Relaxed point defects in V12Al3C8 (P63/mcm)

Each is one defect in a periodic cell, named by the atoms that it adds and removes. Nearby atoms may have rearranged, and its site needn't be the most stable one. Unless it was free, the lattice is the bulk crystal's, which may come from another functional.

One interstitial Cl atom (Al18C48ClV72), relaxed in r2SCAN with the lattice free:
139
Lattice="-7.5816 -4.3772 0 7.5816 -4.3772 0 0 0 22.6603" pbc="T T T"
V 1.636 -5.922 1.233
V 4.312 -4.377 1.233
V 1.636 -2.832 1.233
V -0.957 -7.095 1.307
V -3.422 -5.929 1.252
V -5.664 -4.377 1.307
V -0.734 -4.377 1.252
V -3.422 -2.825 1.252
V -0.957 -1.659 1.307
C 0.846 -7.291 2.416
C 3.37 -5.836 2.415
C 0.844 -4.377 2.415
C 5.893 -4.377 2.416
C 3.37 -2.918 2.415
C 0.846 -1.463 2.416
C -1.712 -5.786 2.475
C -4.154 -4.377 2.475
C -1.712 -2.968 2.475
V 2.528 -4.377 3.449
V 2.522 -7.283 3.542
V 0.014 -5.835 3.542
V 5.048 -5.825 3.542
V -2.526 -4.377 3.5
V 0.014 -2.919 3.542
V 5.048 -2.929 3.542
V 2.522 -1.471 3.542
V 0.001 0 3.466
Al -0.829 -7.316 5.668
Al -3.364 -5.828 5.679
Al 1.7 -5.811 5.676
Al -5.92 -4.377 5.668
Al -0.851 -4.377 5.679
Al 4.185 -4.377 5.676
Al -3.364 -2.926 5.679
Al 1.7 -2.943 5.676
Al -0.829 -1.438 5.668
V -2.526 -7.294 7.794
V -5.053 -5.836 7.794
V 0 -5.836 7.794
V -5.053 -2.918 7.794
V 0 -2.918 7.794
V -2.526 -1.46 7.794
V -2.526 -4.377 7.872
V 2.528 -4.377 7.875
V 0.001 0 7.874
C 0.843 -7.297 8.909
C -1.685 -5.835 8.91
C 3.37 -5.835 8.909
C -4.209 -4.377 8.91
C 0.845 -4.377 8.909
C 5.899 -4.377 8.909
C -1.685 -2.919 8.91
C 3.37 -2.92 8.909
C 0.843 -1.457 8.909
V -0.898 -7.197 10.082
V -3.425 -5.934 10.082
V 1.629 -5.935 10.081
V -5.782 -4.377 10.082
V -0.728 -4.377 10.082
V 4.327 -4.377 10.081
V -3.425 -2.82 10.082
V 1.629 -2.819 10.081
V -0.898 -1.557 10.082
C 0.001 -5.836 11.312
C -5.053 -2.918 11.312
C 0.001 -2.918 11.312
C 5.055 -2.918 11.312
C -2.526 -1.459 11.312
C 2.528 -1.459 11.312
V 0.9 -7.197 12.542
V -1.627 -5.935 12.543
V 3.427 -5.934 12.543
V -4.325 -4.377 12.543
V 0.73 -4.377 12.543
V 5.784 -4.377 12.542
V -1.627 -2.819 12.543
V 3.427 -2.82 12.543
V 0.9 -1.557 12.542
C -0.841 -7.297 13.715
C -3.368 -5.835 13.715
C 1.687 -5.835 13.715
C -5.897 -4.377 13.715
C -0.843 -4.377 13.715
C 4.211 -4.377 13.715
C -3.368 -2.92 13.715
C 1.687 -2.919 13.715
C -0.841 -1.457 13.715
V -2.526 -4.377 14.749
V 0.002 -5.836 14.83
V 2.528 -4.377 14.753
V -5.054 -2.917 14.83
V 0.002 -2.918 14.83
V 5.055 -2.918 14.83
V -2.527 -1.458 14.83
V 2.528 -1.46 14.83
V 0.001 0 14.751
Al -1.698 -5.811 16.949
Al 3.366 -5.828 16.946
Al -4.183 -4.377 16.949
Al 0.853 -4.377 16.946
Al -1.698 -2.943 16.949
Al 3.366 -2.926 16.946
Al 0.831 -7.316 16.956
Al 5.922 -4.377 16.956
Al 0.831 -1.438 16.956
V -2.52 -7.283 19.082
V -5.046 -5.825 19.082
V -0.012 -5.835 19.082
V 2.528 -4.377 19.124
V -5.046 -2.929 19.082
V -0.012 -2.919 19.082
V -2.52 -1.471 19.082
V -2.526 -4.377 19.175
V 0.001 0 19.158
C 1.715 -5.786 20.15
C 4.156 -4.377 20.15
C 1.715 -2.968 20.15
C -0.844 -7.291 20.208
C -3.368 -5.836 20.209
C -5.891 -4.377 20.208
C -0.842 -4.377 20.209
C -3.368 -2.918 20.209
C -0.844 -1.463 20.208
V 0.959 -7.095 21.317
V 5.666 -4.377 21.317
V 0.959 -1.659 21.317
V -1.634 -5.922 21.392
V 3.424 -5.929 21.373
V -4.31 -4.377 21.392
V 0.736 -4.377 21.373
V -1.634 -2.832 21.392
V 3.424 -2.825 21.373
C 0.001 -5.817 22.642
C -5.037 -2.909 22.642
C 0.001 -2.937 22.642
C 5.039 -2.909 22.642
C -2.542 -1.468 22.642
C 2.544 -1.468 22.642
Cl 0.001 0 22.642
